Relaxed point defects in Y2Ti2O7 (Fd-3m)

Each is one defect in a periodic cell, named by the atoms that it adds and removes. Nearby atoms may have rearranged, and its site needn't be the most stable one. Unless it was free, the lattice is the bulk crystal's, which may come from another functional.

Ti in place of one O atom (O55Ti17Y16, charge +4), loosely relaxed in r2SCAN+rVV10:
88
Lattice="0 10.0718 0 -10.0718 0 0 0 0 10.0718" pbc="T T T"
Y -2.509 7.642 0.038
O -1.276 3.8 0.766
O -3.579 9.525 1.126
O -1.53 1.311 1.206
O -3.759 3.442 1.209
O -8.853 4.259 1.218
O -0.823 6.298 1.245
O -6.07 9.234 1.212
O -8.715 1.256 1.257
O -6.736 6.278 1.277
O -3.786 6.343 1.254
O -8.727 8.273 1.347
O -6.332 3.634 1.567
O -1.132 8.816 1.666
Ti -2.194 0.067 2.448
Y -2.456 5.059 2.449
Y -9.998 2.556 2.486
Ti -4.971 2.719 2.492
Ti -7.598 4.95 2.484
Ti -10.053 7.452 2.544
Ti -4.863 10.062 2.526
Y -5.193 7.168 2.679
Y -7.834 9.922 2.667
O -3.579 1.39 3.065
O -6.071 1.304 3.346
O -8.861 6.173 3.333
O -3.49 8.938 3.65
O -8.227 3.614 3.679
O -1.237 3.783 3.731
O -1.335 6.785 3.741
O -1.13 0.847 3.77
O -4.205 3.782 3.811
O -6.366 5.705 3.814
O -6.248 8.774 3.818
O -9.308 8.703 3.883
O -8.726 1.17 4.32
O -3.835 6.299 4.261
Y -2.512 2.475 4.949
Ti -2.607 7.616 4.972
Ti -7.668 2.545 5.15
Ti -5.048 5.001 5.115
Y -0.147 5.099 5.06
Y -7.596 7.513 5.082
Ti -10.054 10.042 5.137
Y -5.187 9.912 5.42
O -6.298 3.721 5.822
O -1.334 8.845 5.807
O -3.785 1.26 6.249
O -8.851 3.369 6.248
O -1.777 6.339 6.247
O -6.735 1.24 6.309
O -0.823 1.27 6.289
O -3.802 4.233 6.316
O -8.884 6.299 6.288
O -5.904 6.28 6.31
O -3.834 8.327 6.29
O -8.859 9.251 6.412
O -1.281 3.805 6.696
O -6.365 8.775 6.878
Y -2.455 0.069 7.53
Y -5.009 2.586 7.532
Y -7.584 5.066 7.517
Ti -2.529 5.052 7.534
Y -0.146 7.528 7.492
Ti -7.598 0.033 7.635
Ti -0.109 2.546 7.563
Ti -5.046 7.475 7.587
O -8.855 1.297 8.322
O -3.801 6.272 8.354
O -1.278 1.756 8.787
O -9.299 3.832 8.754
O -6.313 3.833 8.759
O -3.281 3.791 8.795
O -1.279 5.885 8.781
O -4.202 8.78 8.803
O -1.235 8.86 8.806
O -6.295 6.779 8.869
O -6.332 0.954 8.954
O -8.226 8.91 8.972
O -3.758 1.309 9.158
O -8.849 6.34 9.224
Ti -4.971 0.025 9.87
Y -9.998 0.028 10.031
Y -7.706 2.635 9.954
Ti -0.108 5.023 10.044
Y -5.012 5.058 10.002
Ti -7.666 7.441 10.046
Ti -2.572 2.527 10.064

Ti in place of one O atom (O55Ti17Y16, charge +6), loosely relaxed in r2SCAN+rVV10:
88
Lattice="0 10.0718 0 -10.0718 0 0 0 0 10.0718" pbc="T T T"
O -1.298 3.811 0.78
O -3.627 9.603 1.119
O -1.488 1.311 1.187
O -3.802 3.429 1.206
O -8.855 4.248 1.235
O -0.799 6.296 1.245
O -6.054 9.387 1.215
O -8.718 1.265 1.255
O -6.762 6.292 1.286
O -3.783 6.358 1.259
O -8.739 8.309 1.314
O -6.34 3.642 1.622
O -1.186 8.797 1.644
Ti -2.146 0.092 2.405
Y -9.995 2.562 2.513
Ti -7.607 4.959 2.489
Y -2.436 5.09 2.47
Ti -10.046 7.468 2.537
Ti -4.944 2.809 2.567
Ti -4.826 9.992 2.588
Y -5.193 7.131 2.696
Y -7.837 9.948 2.655
O -3.632 1.391 2.843
O -6.03 1.299 3.27
O -8.833 6.231 3.331
O -3.607 8.998 3.611
O -8.304 3.69 3.744
O -1.246 3.789 3.741
O -1.32 6.796 3.742
O -1.215 0.861 3.792
O -4.17 3.8 3.829
O -6.35 5.664 3.819
O -6.234 8.781 3.795
O -9.339 8.738 3.854
O -8.759 1.211 4.284
O -3.828 6.302 4.281
Y -0.057 5.064 5.031
Y -2.461 2.54 5.053
Ti -5.063 5.024 5.149
Y -7.635 7.54 5.065
Ti -2.534 7.51 5.081
Ti -10.06 10.051 5.121
Ti -7.688 2.557 5.159
Y -5.197 9.903 5.446
O -6.281 3.699 5.796
O -1.327 8.848 5.809
O -3.784 1.258 6.242
O -6.771 1.229 6.295
O -0.803 1.275 6.292
O -8.834 3.369 6.291
O -3.8 4.232 6.326
O -8.858 6.299 6.292
O -5.922 6.263 6.32
O -1.745 6.322 6.267
O -3.838 8.305 6.273
O -8.843 9.255 6.356
O -1.274 3.8 6.701
O -6.363 8.763 6.897
Y -2.434 0.05 7.504
Y -5.027 2.568 7.528
Y -7.6 5.039 7.54
Y -0.065 7.549 7.531
Ti -7.611 0.024 7.623
Ti -0.101 2.536 7.582
Ti -2.526 5.019 7.573
Ti -5.064 7.442 7.551
O -8.86 1.278 8.337
O -3.802 6.266 8.348
O -1.312 1.757 8.773
O -9.314 3.808 8.78
O -6.302 3.82 8.77
O -3.27 3.779 8.806
O -1.276 5.878 8.793
O -4.17 8.775 8.756
O -1.243 8.85 8.799
O -6.337 0.884 8.933
O -6.276 6.816 8.89
O -8.305 8.84 8.897
O -3.808 1.316 9.221
O -8.831 6.294 9.226
Ti -4.941 10.015 9.778
Y -9.984 0.001 10.025
Y -7.712 2.629 9.956
Y -5.025 5.073 10.016
Ti -7.685 7.431 10.033
Ti -2.54 2.541 10.069
Ti -0.097 5.01 10.056
Y -2.471 7.564 10.063

Ti in place of one O atom (O55Ti17Y16, charge -2), loosely relaxed in r2SCAN+rVV10:
88
Lattice="0 10.0718 0 -10.0718 0 0 0 0 10.0718" pbc="T T T"
Y -2.494 7.599 0.011
Ti -7.366 7.725 0.01
O -1.277 3.816 0.685
O -6.248 9.04 1.102
O -1.652 1.318 1.219
O -3.761 3.432 1.22
O -8.871 4.243 1.234
O -3.739 6.269 1.225
O -3.683 9.199 1.176
O -8.752 1.247 1.27
O -6.646 6.269 1.271
O -0.83 6.286 1.253
O -8.694 8.178 1.411
O -6.347 3.636 1.542
O -1.113 8.848 1.686
Ti -4.978 0.092 2.438
Y -2.439 4.973 2.373
Ti -2.388 0.06 2.451
Ti -4.998 2.663 2.467
Ti -7.595 4.996 2.462
Ti -0.017 7.507 2.507
Y -9.951 2.489 2.627
Y -5.078 7.296 2.589
Y -7.872 9.868 2.659
O -3.634 1.394 3.257
O -8.881 6.135 3.371
O -6.22 1.429 3.628
O -8.133 3.582 3.626
O -3.515 8.924 3.713
O -1.163 0.819 3.771
O -4.148 3.828 3.788
O -1.206 3.79 3.76
O -6.332 5.766 3.784
O -1.349 6.782 3.759
O -6.283 8.767 3.759
O -9.276 8.669 3.929
O -3.848 6.339 4.245
O -8.788 1.169 4.266
Ti -7.423 2.395 4.958
Y -2.53 2.485 4.962
Y -7.526 7.39 4.985
Ti -2.663 7.675 4.977
Ti -5.012 5.024 5.092
Y -0.246 5.217 5.113
Ti -10.068 10.021 5.163
Y -5.184 9.962 5.289
O -6.244 3.698 5.796
O -1.352 8.852 5.818
O -3.78 1.265 6.246
O -8.778 3.275 6.195
O -0.853 1.306 6.276
O -3.763 4.21 6.307
O -8.874 6.311 6.311
O -5.895 6.255 6.313
O -1.855 6.356 6.263
O -3.885 8.387 6.289
O -6.675 1.212 6.388
O -8.904 9.349 6.479
O -6.462 8.709 6.67
O -1.229 3.869 6.762
Ti -10.027 2.563 7.437
Y -2.501 0.012 7.511
Y -7.545 5.002 7.455
Y -5.001 2.543 7.563
Ti -2.571 5.127 7.552
Y -9.957 7.619 7.697
Ti -5.174 7.657 7.709
Ti -7.446 10.018 7.777
O -8.835 1.323 8.379
O -3.826 6.287 8.385
O -6.314 3.806 8.747
O -9.246 3.862 8.729
O -1.265 1.754 8.765
O -3.362 3.791 8.785
O -1.249 5.926 8.776
O -6.325 6.629 8.836
O -4.005 8.769 8.764
O -1.243 8.873 8.815
O -6.365 1.047 9.015
O -8.489 8.897 8.982
O -3.776 1.244 9.108
O -8.792 6.374 9.287
Ti -5.053 9.995 9.868
Y -0.07 0.198 9.981
Ti -2.539 2.531 10.001
Y -7.711 2.648 9.971
Y -5.035 5.03 10.018
Ti -10.054 5.122 9.993

Ti in place of one O atom (O55Ti17Y16, charge -4), loosely relaxed in r2SCAN+rVV10:
88
Lattice="0 10.0718 0 -10.0718 0 0 0 0 10.0718" pbc="T T T"
Y -2.499 7.583 0.022
Ti -7.371 7.737 0.012
O -1.255 3.769 0.788
O -6.291 9.062 1.085
O -8.781 1.268 1.245
O -1.677 1.279 1.239
O -8.833 4.238 1.232
O -3.742 6.283 1.239
O -0.827 6.277 1.247
O -3.727 9.182 1.164
O -3.777 3.463 1.274
O -6.634 6.282 1.28
O -8.777 8.302 1.319
O -6.364 3.621 1.467
O -1.177 8.81 1.7
Ti -5.008 0.134 2.386
Ti -2.431 0.034 2.484
Y -0.015 2.565 2.452
Y -2.479 5.03 2.479
Ti -10.053 7.457 2.526
Ti -5.062 2.751 2.611
Ti -7.428 4.873 2.569
Y -5.079 7.366 2.582
Y -7.897 9.923 2.664
O -8.837 6.21 3.332
O -3.725 1.354 3.407
O -6.291 1.433 3.526
O -8.474 3.705 3.733
O -3.489 8.882 3.708
O -1.177 0.816 3.779
O -1.227 3.776 3.759
O -3.98 3.85 3.842
O -6.364 5.945 3.822
O -1.316 6.758 3.757
O -6.296 8.829 3.76
O -9.301 8.705 3.882
O -3.842 6.323 4.217
O -8.778 1.197 4.283
Ti -7.371 2.504 4.85
Y -2.5 2.493 5.008
Ti -5.151 4.921 4.96
Y -10.06 5.011 5.032
Ti -2.638 7.585 5.004
Y -7.548 7.534 5.054
Ti -10.052 10.061 5.131
Y -5.08 10.005 5.223
O -1.315 8.83 5.831
O -6.31 3.745 5.946
O -8.797 3.317 6.231
O -6.635 1.237 6.307
O -3.743 1.273 6.307
O -0.826 1.269 6.311
O -3.816 4.211 6.324
O -8.848 6.299 6.29
O -5.906 6.276 6.313
O -1.796 6.321 6.267
O -3.842 8.369 6.266
O -8.835 9.254 6.376
O -6.362 8.767 6.644
O -1.254 3.805 6.721
Ti -10.013 2.56 7.465
Y -7.498 5.079 7.509
Ti -2.594 5.079 7.508
Y -2.478 0.039 7.56
Y -5.02 2.543 7.562
Y -10.062 7.557 7.578
Ti -5.151 7.628 7.669
Ti -7.428 10.019 7.715
O -8.832 1.284 8.347
O -3.814 6.267 8.379
O -3.981 8.751 8.738
O -1.256 1.731 8.818
O -9.264 3.833 8.755
O -6.304 3.815 8.773
O -3.343 3.776 8.812
O -1.254 5.864 8.782
O -6.311 6.64 8.842
O -1.227 8.83 8.813
O -8.475 8.855 8.883
O -6.364 1.048 8.969
O -3.777 1.245 9.135
O -8.797 6.357 9.271
Ti -5.063 9.977 9.84
Y -7.712 2.638 9.95
Y -0.017 0.065 10.022
Y -5.022 5.026 10.045
Ti -10.013 5.122 10.028
Ti -2.573 2.524 10.066

Ti in place of one O atom (O55Ti17Y16, charge +3, atomic moments summing to 1 μB), loosely relaxed in r2SCAN+rVV10:
88
Lattice="0 10.0718 0 -10.0718 0 0 0 0 10.0718" pbc="T T T"
Y -2.508 7.643 0.058
O -1.268 3.796 0.771
O -6.162 9.184 1.145
O -8.727 1.264 1.248
O -1.551 1.307 1.209
O -3.765 3.432 1.221
O -8.846 4.262 1.214
O -3.587 9.459 1.153
O -6.724 6.278 1.276
O -3.781 6.337 1.256
O -0.832 6.293 1.251
O -8.744 8.264 1.348
O -6.333 3.642 1.562
O -1.125 8.817 1.676
Ti -4.928 0.035 2.482
Ti -2.202 0.062 2.452
Y -10.009 2.567 2.47
Ti -4.998 2.683 2.506
Ti -7.578 4.953 2.481
Y -2.483 5.048 2.462
Ti -10.054 7.442 2.547
Y -5.173 7.239 2.65
Y -7.862 9.922 2.669
O -3.586 1.362 3.13
O -8.854 6.173 3.331
O -6.16 1.369 3.408
O -8.238 3.623 3.675
O -1.239 3.778 3.734
O -3.446 8.912 3.677
O -1.123 0.838 3.769
O -4.193 3.774 3.812
O -6.349 5.728 3.801
O -1.329 6.769 3.75
O -6.275 8.783 3.806
O -9.311 8.696 3.892
O -8.744 1.168 4.33
O -3.835 6.3 4.25
Y -2.508 2.458 4.947
Ti -2.615 7.651 4.937
Ti -7.639 2.528 5.116
Ti -5.033 5.003 5.097
Y -0.134 5.091 5.062
Y -7.576 7.508 5.086
Ti -10.055 10.04 5.147
Y -5.168 9.942 5.348
O -6.289 3.725 5.809
O -1.328 8.835 5.823
O -8.83 3.346 6.241
O -6.723 1.242 6.31
O -3.78 1.261 6.256
O -0.831 1.264 6.296
O -3.799 4.234 6.32
O -8.873 6.295 6.291
O -5.894 6.279 6.311
O -1.763 6.332 6.255
O -3.834 8.338 6.287
O -8.853 9.252 6.413
O -1.272 3.8 6.7
O -6.349 8.788 6.854
Y -2.482 0.055 7.542
Y -5.005 2.576 7.531
Y -7.571 5.066 7.519
Ti -2.524 5.069 7.517
Y -0.134 7.523 7.497
Ti -7.578 0.035 7.632
Ti -0.101 2.546 7.558
Ti -5.031 7.492 7.584
O -8.847 1.301 8.319
O -3.797 6.27 8.353
O -1.269 1.75 8.792
O -9.29 3.832 8.756
O -6.3 3.836 8.757
O -3.285 3.79 8.796
O -1.27 5.882 8.785
O -4.189 8.781 8.81
O -1.238 8.853 8.809
O -6.332 0.96 8.943
O -6.285 6.791 8.866
O -8.235 8.915 8.963
O -3.764 1.298 9.163
O -8.829 6.347 9.245
Ti -4.999 0.012 9.904
Y -10.009 0.043 10.019
Y -7.691 2.636 9.952
Ti -0.1 5.03 10.043
Y -5.003 5.061 10.014
Ti -2.597 2.528 10.062
Ti -7.637 7.475 10.061

Ti in place of one O atom (O55Ti17Y16, charge +1, atomic moments summing to 0.9 μB), loosely relaxed in r2SCAN+rVV10:
88
Lattice="0 10.0718 0 -10.0718 0 0 0 0 10.0718" pbc="T T T"
Y -2.534 7.629 0.04
Ti -7.494 7.636 0.074
O -1.235 3.797 0.771
O -6.24 9.012 1.061
O -1.597 1.291 1.223
O -3.752 3.427 1.217
O -8.844 4.251 1.209
O -0.844 6.289 1.245
O -3.648 9.364 1.17
O -8.743 1.262 1.254
O -6.702 6.257 1.289
O -3.777 6.321 1.257
O -8.788 8.283 1.349
O -6.347 3.643 1.572
O -1.174 8.807 1.692
Y -2.48 5.025 2.443
Ti -2.315 0.049 2.467
Ti -4.999 0.055 2.466
Y -10.041 2.568 2.463
Ti -4.986 2.667 2.452
Ti -7.603 4.975 2.483
Ti -0.026 7.462 2.538
Y -5.153 7.27 2.636
Y -7.889 9.913 2.672
O -3.644 1.35 3.214
O -8.869 6.187 3.328
O -6.234 1.445 3.584
O -8.265 3.637 3.664
O -1.248 3.773 3.74
O -3.472 8.885 3.709
O -1.172 0.823 3.78
O -4.197 3.786 3.799
O -6.357 5.765 3.816
O -1.333 6.75 3.753
O -6.298 8.799 3.787
O -9.319 8.693 3.897
O -8.784 1.167 4.305
O -3.836 6.303 4.253
Ti -7.476 2.436 4.94
Y -2.532 2.478 4.96
Ti -2.618 7.64 4.953
Ti -5.042 4.992 5.077
Y -0.099 5.067 5.051
Y -7.564 7.504 5.095
Ti -0.022 10.051 5.126
Y -5.153 9.949 5.323
O -6.269 3.711 5.81
O -1.328 8.835 5.841
O -8.795 3.297 6.218
O -6.692 1.228 6.34
O -3.774 1.259 6.269
O -0.842 1.271 6.299
O -3.784 4.223 6.317
O -8.863 6.288 6.298
O -5.89 6.261 6.328
O -1.747 6.326 6.264
O -3.833 8.336 6.288
O -8.862 9.258 6.401
O -1.255 3.811 6.699
O -6.354 8.774 6.828
Ti -10.06 2.586 7.453
Y -4.999 2.559 7.549
Y -7.562 5.027 7.497
Ti -2.528 5.077 7.51
Y -0.082 7.532 7.536
Ti -7.595 0.043 7.613
Y -2.478 0.067 7.562
Ti -5.043 7.508 7.6
O -8.843 1.307 8.335
O -3.785 6.27 8.363
O -9.26 3.85 8.738
O -1.236 1.749 8.79
O -6.295 3.826 8.762
O -3.294 3.794 8.792
O -1.252 5.882 8.776
O -4.19 8.792 8.8
O -1.245 8.844 8.815
O -6.265 6.802 8.887
O -8.266 8.921 8.949
O -6.348 0.949 8.956
O -3.75 1.297 9.166
O -8.797 6.374 9.296
Ti -4.988 0.062 9.924
Y -10.042 0.059 10.017
Y -7.687 2.629 9.965
Ti -2.471 2.57 10.018
Ti -10.062 5.13 10.004
Y -5.011 5.051 10.029

Ti in place of one O atom (O55Ti17Y16, charge +5, atomic moments summing to 0.8 μB), relaxed in r2SCAN+rVV10:
88
Lattice="0 10.0718 0 -10.0718 0 0 0 0 10.0718" pbc="T T T"
Ti -2.545 2.512 0.011
Y -2.495 7.607 0.024
O -1.287 3.802 0.776
O -3.605 9.568 1.112
O -8.729 1.267 1.247
O -1.535 1.306 1.206
O -3.785 3.418 1.204
O -8.854 4.253 1.226
O -0.815 6.299 1.243
O -6.078 9.283 1.194
O -6.752 6.29 1.285
O -3.785 6.347 1.26
O -8.739 8.295 1.324
O -6.337 3.641 1.602
O -1.164 8.808 1.658
Ti -2.195 0.052 2.461
Y -10.01 2.555 2.492
Ti -4.947 2.765 2.544
Ti -7.598 4.953 2.486
Y -2.446 5.08 2.458
Ti -10.048 7.462 2.538
Y -7.84 9.941 2.648
Ti -4.868 10.031 2.552
Y -5.189 7.16 2.687
O -3.605 1.405 2.991
O -6.075 1.32 3.291
O -8.84 6.214 3.33
O -3.55 8.982 3.614
O -8.294 3.671 3.726
O -1.244 3.788 3.737
O -1.323 6.784 3.739
O -1.169 0.856 3.781
O -4.184 3.809 3.81
O -6.353 5.687 3.814
O -6.248 8.787 3.801
O -9.323 8.727 3.862
O -8.74 1.194 4.297
O -3.832 6.307 4.273
Y -2.49 2.503 4.995
Y -0.075 5.066 5.038
Ti -5.055 5.023 5.137
Y -7.624 7.537 5.073
Ti -2.548 7.538 5.051
Ti -10.052 10.052 5.127
Ti -7.675 2.551 5.15
Y -5.183 9.903 5.423
O -6.287 3.713 5.804
O -1.324 8.848 5.811
O -3.783 1.257 6.246
O -6.75 1.232 6.297
O -0.813 1.274 6.29
O -8.834 3.363 6.28
O -3.798 4.23 6.318
O -8.865 6.298 6.29
O -5.918 6.274 6.314
O -1.753 6.33 6.257
O -3.833 8.315 6.279
O -8.842 9.254 6.374
O -1.273 3.802 6.694
O -6.358 8.771 6.886
Y -2.444 0.059 7.511
Y -5.013 2.573 7.527
Y -7.59 5.052 7.533
Y -0.085 7.542 7.522
Ti -7.599 0.03 7.633
Ti -0.102 2.542 7.573
Ti -2.526 5.018 7.568
Ti -5.052 7.453 7.564
O -8.856 1.29 8.329
O -3.798 6.269 8.352
O -1.293 1.749 8.783
O -9.304 3.817 8.771
O -6.301 3.827 8.765
O -3.272 3.783 8.801
O -1.272 5.885 8.784
O -4.181 8.785 8.769
O -1.243 8.852 8.802
O -6.338 0.912 8.945
O -6.283 6.798 8.878
O -8.289 8.865 8.918
O -3.789 1.316 9.194
O -8.833 6.31 9.231
Ti -4.952 10.041 9.825
Y -10.005 0.02 10.032
Y -7.705 2.633 9.956
Ti -0.101 5.018 10.049
Y -5.011 5.065 10.015
Ti -7.672 7.442 10.04

Ti in place of one O atom (O55Ti17Y16, charge -1, atomic moments summing to 0.9 μB), loosely relaxed in r2SCAN+rVV10:
88
Lattice="0 10.0718 0 -10.0718 0 0 0 0 10.0718" pbc="T T T"
Y -2.497 7.605 0.026
Ti -7.389 7.721 0.003
O -1.251 3.791 0.746
O -6.26 9.071 1.087
O -8.75 1.258 1.247
O -1.642 1.293 1.219
O -3.762 3.404 1.231
O -8.848 4.271 1.208
O -3.746 6.282 1.245
O -3.687 9.265 1.165
O -6.648 6.289 1.277
O -0.833 6.283 1.253
O -8.726 8.214 1.375
O -6.345 3.639 1.547
O -1.14 8.827 1.676
Y -2.445 4.98 2.403
Ti -4.971 0.036 2.457
Ti -2.332 0.038 2.479
Y -9.988 2.521 2.549
Ti -5.022 2.69 2.503
Ti -7.614 4.991 2.483
Ti -0.014 7.483 2.511
Y -5.097 7.242 2.639
Y -7.889 9.891 2.648
O -3.657 1.354 3.221
O -8.868 6.177 3.354
O -6.219 1.377 3.538
O -8.214 3.622 3.614
O -3.466 8.885 3.704
O -1.188 0.825 3.78
O -4.175 3.797 3.809
O -1.216 3.78 3.759
O -6.349 5.759 3.807
O -1.338 6.765 3.761
O -6.283 8.763 3.755
O -9.306 8.689 3.897
O -8.809 1.18 4.233
O -3.836 6.306 4.272
Ti -7.446 2.416 4.961
Y -2.522 2.485 4.967
Y -7.562 7.443 5.02
Ti -2.636 7.644 5.008
Ti -5.052 5.024 5.135
Y -0.201 5.153 5.117
Ti -10.041 10.035 5.154
Y -5.158 9.954 5.289
O -1.329 8.845 5.826
O -6.265 3.721 5.86
O -3.77 1.261 6.248
O -8.821 3.36 6.192
O -0.831 1.292 6.278
O -3.779 4.228 6.32
O -8.87 6.313 6.308
O -5.894 6.272 6.316
O -1.801 6.352 6.281
O -3.862 8.37 6.286
O -6.626 1.206 6.387
O -8.854 9.307 6.416
O -1.27 3.833 6.739
O -6.421 8.723 6.672
Ti -10.027 2.574 7.428
Y -2.484 0.036 7.524
Y -7.547 5.007 7.46
Y -4.997 2.545 7.562
Ti -2.571 5.121 7.558
Y -10.002 7.611 7.647
Ti -5.169 7.649 7.718
Ti -7.438 10.031 7.748
O -8.823 1.322 8.337
O -3.829 6.291 8.38
O -9.269 3.859 8.731
O -1.257 1.753 8.775
O -6.308 3.81 8.758
O -3.327 3.799 8.804
O -1.263 5.91 8.788
O -6.333 6.635 8.839
O -4.013 8.783 8.763
O -1.244 8.865 8.816
O -8.475 8.891 8.94
O -6.359 1.048 9.018
O -3.776 1.261 9.141
O -8.805 6.383 9.289
Ti -5.053 10.001 9.842
Y -0.037 0.164 9.979
Ti -2.512 2.538 10.021
Y -7.716 2.652 9.959
Y -5.029 5.033 10.026
Ti -10.045 5.137 9.985

Ti in place of one Y atom (O56Ti17Y15, charge +1), loosely relaxed in r2SCAN+rVV10:
88
Lattice="0 10.0718 0 -10.0718 0 0 0 0 10.0718" pbc="T T T"
Ti -2.526 2.488 0.028
Ti -0.025 5.049 0.005
Ti -7.568 7.525 0.034
Ti -5.038 10.06 0.001
Y -7.503 2.599 0.099
Y -2.376 7.704 0.187
O -1.237 3.751 0.762
O -6.316 8.831 0.768
O -9.02 1.054 0.93
O -5.875 1.277 1.233
O -3.785 3.35 1.233
O -8.796 4.202 1.243
O -6.72 6.288 1.234
O -3.726 6.348 1.253
O -0.788 6.281 1.291
O -3.795 9.279 1.294
O -1.904 1.314 1.371
O -8.762 8.19 1.36
O -6.293 3.781 1.733
O -1.334 8.742 1.932
Y -0.145 2.365 2.43
Y -7.689 9.955 2.428
Ti -5.018 2.523 2.507
Ti -7.562 5.047 2.521
Y -2.519 5.044 2.553
Y -5.041 7.541 2.551
Ti -0.004 7.543 2.578
Ti -2.552 10.057 2.588
O -3.818 1.264 3.396
O -8.805 6.264 3.389
O -1.236 3.713 3.73
O -6.358 8.839 3.728
O -1.285 0.797 3.817
O -6.3 1.739 3.757
O -8.321 3.784 3.771
O -4.224 3.785 3.762
O -6.283 5.847 3.763
O -1.257 6.666 3.835
O -9.27 8.795 3.812
O -3.411 8.809 3.834
O -8.836 1.249 4.114
O -3.774 6.288 4.235
Ti -7.558 2.5 4.941
Y -5.059 0.026 4.979
Y -2.53 2.513 5.033
Y -10.028 4.999 4.97
Ti -5.064 5.017 5.042
Ti -2.529 7.527 5.047
Y -7.57 7.554 5.03
Ti -0.004 0.012 5.091
O -6.305 3.763 5.83
O -1.254 8.813 5.861
O -6.756 1.249 6.26
O -3.778 1.231 6.309
O -0.801 1.265 6.323
O -8.823 3.308 6.263
O -3.778 4.22 6.293
O -8.842 6.295 6.309
O -5.842 6.29 6.298
O -3.748 8.336 6.349
O -8.802 9.269 6.315
O -1.742 6.321 6.35
O -1.268 3.796 6.724
O -6.276 8.799 6.716
Ti -0.012 2.65 7.484
Y -7.53 5.062 7.549
Ti -7.431 10.048 7.473
Y -5.024 2.522 7.558
Ti -2.558 5.053 7.567
Ti -4.996 7.526 7.569
Y -0.06 7.506 7.581
Y -2.546 10.036 7.58
O -8.774 1.294 8.265
O -3.845 6.225 8.328
O -6.254 0.789 8.775
O -3.285 3.746 8.798
O -9.266 3.809 8.787
O -6.287 3.786 8.837
O -1.287 5.894 8.846
O -6.326 6.793 8.793
O -1.084 1.623 8.911
O -4.162 8.781 8.853
O -8.444 8.995 8.908
O -1.058 9.007 8.952
O -3.734 1.24 9.24
O -8.831 6.339 9.24
Ti -9.778 0.276 9.439
Y -4.978 5.068 10.061
